Relaxed structures: Im-3m V(110) on Im-3m Fe(110)

1 cell of V(110) on 1 of Fe(110), with [1-11] along [1-1-1]; the film is strained by −4.2% and −4.2% in the plane and +5.5% along its normal. The learned potential PET-MAD placed the film on the substrate, for up to three pairs of terminations. DFT then relaxed up to 6 Å on each side of the interface, with the rest of the substrate held and the rest of the film rigid, and the same atoms of each slab alone.

The interface (Fe6V6), relaxed in r2SCAN+rVV10:
12
Lattice="2.4725 0 0 -0.8242 2.3311 0 0 0 38.4" pbc="T T F"
Fe 0.824 1.166 7.654
Fe 0 0 9.673
Fe 0.824 1.166 11.692
Fe 0 0 13.713
Fe 0.824 1.166 15.728
Fe 0.001 0.001 17.731
V 0.828 1.167 19.81
V 0.006 0.006 22.003
V 0.833 1.178 24.226
V 0.011 0.017 26.453
V 0.836 1.178 28.668
V 0.013 0.01 30.765

The slab of Im-3m Fe(110) alone (Fe6), relaxed in r2SCAN+rVV10:
6
Lattice="2.4725 0 0 -0.8242 2.3311 0 0 0 24" pbc="T T F"
Fe 0.824 1.166 6.953
Fe 0 0 8.972
Fe 0.824 1.166 10.991
Fe 0 0 13.011
Fe 0.824 1.166 15.03
Fe 0 0 17.029

The strained slab of Im-3m V(110) alone (V6), relaxed in r2SCAN+rVV10:
6
Lattice="2.4725 0 0 -0.8242 2.3311 0 0 0 24" pbc="T T F"
V 0.838 1.184 6.525
V 0.014 0.019 8.677
V 0.837 1.184 10.873
V 0.012 0.019 13.105
V 0.837 1.181 15.32
V 0.014 0.012 17.417
